Relaxed structures: I4/m Ti5Te4(110) on Fm-3m LaS(100)

5 cells of Ti5Te4(110) on 8 of LaS(100), with [1-13] along [01-3]; the film is strained by +3.4% and −0.8% in the plane and −0.6% along its normal. The learned potential PET-MAD placed the film on the substrate, for up to three pairs of terminations. DFT then relaxed up to 6 Å on each side of the interface, with the rest of the substrate held and the rest of the film rigid, and the same atoms of each slab alone.

The interface (32 La, 32 S, 40 Te and 50 Ti atoms), relaxed in r2SCAN+rVV10:
154
Lattice="4.1477 8.2953 0 -12.443 8.2953 0 0 0 38.4" pbc="T T F"
S -0.001 0.006 7.422
S -4.149 4.153 7.422
S -0.001 4.153 7.422
S -8.297 8.301 7.422
S -4.149 8.301 7.422
S -0.001 8.301 7.422
S -8.297 12.449 7.422
S -4.149 12.449 7.422
La -2.076 2.08 7.67
La -6.224 6.227 7.67
La -2.076 6.227 7.67
La 2.072 6.227 7.67
La -10.371 10.375 7.67
La -6.224 10.375 7.67
La -2.076 10.375 7.67
La -6.224 14.523 7.67
La 0 0.004 10.467
S -2.076 2.078 10.476
La -4.148 4.152 10.467
La 0 4.152 10.467
S -6.223 6.226 10.476
S -2.076 6.226 10.476
S 2.072 6.226 10.476
La -8.295 8.3 10.467
La -4.148 8.3 10.467
La 0 8.299 10.467
S -10.371 10.374 10.476
S -6.223 10.374 10.476
S -2.076 10.374 10.476
La -8.295 12.447 10.467
La -4.148 12.447 10.467
S -6.223 14.521 10.476
La -2.059 2.078 13.342
La -6.215 6.244 13.322
La -6.204 10.368 13.327
S -8.292 12.442 13.339
La -2.068 6.232 13.39
La 2.063 6.222 13.354
S -8.298 8.296 13.421
S -4.132 12.455 13.448
La -6.216 14.506 13.354
S -4.137 4.157 13.471
S 0.002 4.151 13.499
S -0.005 8.312 13.49
La -10.361 10.363 13.465
La -2.065 10.4 13.461
S -8.291 16.582 13.513
S -4.122 8.316 13.556
S -6.212 6.292 16.115
S -1.989 2.065 16.188
S 2.061 6.141 16.224
S -6.144 10.425 16.154
La -8.323 12.38 16.192
S -6.245 14.509 16.243
S -2.037 6.292 16.295
La -8.304 8.299 16.365
La -4.125 12.511 16.428
La 0.013 4.099 16.507
La -4.125 4.233 16.451
La 0.096 8.326 16.473
S -10.357 10.311 16.523
S -2.073 10.45 16.504
La -8.271 16.538 16.529
La -4.168 8.318 16.72
Te -6.933 9.194 19.143
Te -3.523 2.542 19.195
Te -5.085 5.809 19.174
Te 2.257 7.694 19.201
Ti -9.596 10.171 19.175
Ti -2.062 11.496 19.287
Te -8.356 12.636 19.254
Ti 1.386 5.05 19.589
Ti -7.735 6.554 19.693
Te 0.266 2.495 19.831
Te -10.402 7.501 19.781
Ti -0.398 8.327 19.827
Te -4.662 12.325 19.821
Te -1.289 5.725 19.91
Te -3.08 8.996 19.902
Ti -1.92 1.367 21.123
Ti -3.527 4.605 21.091
Ti -5.337 7.894 21.056
Ti -6.871 11.192 21.062
Ti -8.519 14.701 21.052
Ti -6.566 5.068 21.518
Ti -8.322 8.598 21.524
Ti -9.924 11.805 21.486
Ti 0.93 6.8 21.592
Ti -0.862 10.29 21.552
Ti -11.236 9.116 21.898
Ti -3.812 10.737 21.939
Ti -5.392 14.112 21.873
Ti -0.459 4.089 21.968
Ti -2.107 7.431 21.956
Te -7.702 12.948 23.039
Te -4.396 6.294 23.086
Te 3.09 7.975 23.127
Te -6.07 9.591 23.109
Te -2.74 2.986 23.151
Ti -5.393 3.726 23.655
Ti 2.073 5.385 23.655
Ti -7.052 7.044 23.655
Ti 0.414 8.703 23.655
Ti -8.711 10.362 23.655
Te 1.049 2.791 23.885
Te -0.61 6.109 23.885
Te -9.735 7.769 23.885
Te -2.269 9.428 23.885
Te -3.928 12.746 23.885
Te -4.38 4.23 26.197
Te -6.039 7.548 26.197
Te 1.427 9.207 26.197
Te -7.698 10.866 26.197
Te -9.357 14.184 26.197
Ti -7.065 4.955 26.427
Ti 0.401 6.614 26.427
Ti -8.724 8.274 26.427
Ti -1.258 9.933 26.427
Ti -10.383 11.592 26.427
Te -0.614 4.036 27.021
Te -2.273 7.354 27.021
Te -11.398 9.013 27.021
Te -3.932 10.672 27.021
Te -5.591 13.99 27.021
Ti -2.906 2.891 28.151
Ti -4.565 6.21 28.151
Ti 2.9 7.869 28.151
Ti -6.224 9.528 28.151
Ti -7.883 12.846 28.151
Ti 1.61 5.15 28.532
Ti -7.514 6.809 28.532
Ti -0.048 8.468 28.532
Ti -9.173 10.127 28.532
Ti -1.708 11.787 28.532
Ti 0.333 2.436 29.083
Ti -1.326 5.754 29.083
Ti -10.45 7.413 29.083
Ti -2.985 9.072 29.083
Ti -4.644 12.39 29.083
Te -1.944 1.298 30.224
Te -3.603 4.616 30.224
Te -5.262 7.934 30.224
Te -6.921 11.252 30.224
Te -8.58 14.57 30.224
Ti -6.277 5.354 30.447
Ti 1.189 7.013 30.447
Ti -7.936 8.672 30.447
Ti -0.471 10.331 30.447
Ti -9.595 11.99 30.447
Te 0.226 4.456 31.013
Te -8.899 6.115 31.013
Te -1.433 7.774 31.013
Te -10.558 9.433 31.013
Te -3.092 11.092 31.013

The strained slab of I4/m Ti5Te4(110) alone (40 Te and 50 Ti atoms), relaxed in r2SCAN+rVV10:
90
Lattice="4.1477 8.2953 0 -12.443 8.2953 0 0 0 25.6" pbc="T T F"
Te -3.529 2.588 6.852
Te -5.189 5.905 6.851
Te 2.277 7.564 6.851
Te -6.847 9.224 6.852
Te -8.507 12.542 6.852
Ti 1.328 5.014 7.439
Ti -7.798 6.675 7.438
Ti -0.332 8.333 7.436
Ti -9.456 9.991 7.437
Ti -1.99 11.649 7.438
Te 0.323 2.437 7.619
Te -1.336 5.756 7.618
Te -10.461 7.415 7.619
Te -2.995 9.073 7.619
Te -4.653 12.392 7.618
Ti -1.928 1.313 8.765
Ti -3.588 4.632 8.765
Ti -5.247 7.949 8.765
Ti -6.905 11.268 8.765
Ti -8.565 14.586 8.765
Ti -6.587 5.206 9.317
Ti 0.878 6.866 9.317
Ti -8.246 8.524 9.317
Ti -0.779 10.182 9.317
Ti -9.904 11.841 9.317
Ti -0.438 4.128 9.692
Ti -2.097 7.446 9.692
Ti -11.222 9.105 9.692
Ti -3.756 10.764 9.692
Ti -5.415 14.082 9.692
Te -2.716 2.994 10.817
Te -4.375 6.312 10.818
Te 3.091 7.971 10.818
Te -6.034 9.63 10.817
Te -7.693 12.948 10.817
Ti -5.375 3.738 11.413
Ti 2.091 5.397 11.413
Ti -7.034 7.057 11.413
Ti 0.432 8.716 11.413
Ti -8.693 10.375 11.413
Te 1.067 2.804 11.643
Te -0.592 6.122 11.643
Te -9.717 7.781 11.643
Te -2.251 9.44 11.643
Te -3.91 12.758 11.643
Te -4.362 4.242 13.954
Te -6.021 7.561 13.954
Te 1.445 9.22 13.954
Te -7.68 10.879 13.954
Te -9.339 14.197 13.954
Ti -7.047 4.968 14.185
Ti 0.419 6.627 14.185
Ti -8.706 8.286 14.185
Ti -1.24 9.945 14.185
Ti -10.365 11.604 14.185
Te -0.596 4.048 14.779
Te -2.255 7.367 14.779
Te -11.38 9.025 14.779
Te -3.914 10.685 14.779
Te -5.573 14.003 14.779
Ti -2.888 2.904 15.909
Ti -4.547 6.222 15.909
Ti 2.919 7.881 15.909
Ti -6.206 9.54 15.909
Ti -7.865 12.858 15.909
Ti 1.629 5.163 16.29
Ti -7.496 6.822 16.29
Ti -0.03 8.481 16.29
Ti -9.155 10.14 16.29
Ti -1.689 11.799 16.29
Ti 0.352 2.448 16.841
Ti -1.307 5.766 16.841
Ti -10.432 7.425 16.841
Ti -2.966 9.084 16.841
Ti -4.625 12.402 16.841
Te -1.926 1.31 17.982
Te -3.585 4.628 17.982
Te -5.244 7.946 17.982
Te -6.903 11.265 17.982
Te -8.562 14.583 17.982
Ti -6.259 5.366 18.205
Ti 1.207 7.025 18.205
Ti -7.918 8.684 18.205
Ti -0.452 10.344 18.205
Ti -9.577 12.003 18.205
Te 0.245 4.468 18.771
Te -8.88 6.127 18.771
Te -1.414 7.786 18.771
Te -10.539 9.445 18.771
Te -3.073 11.105 18.771
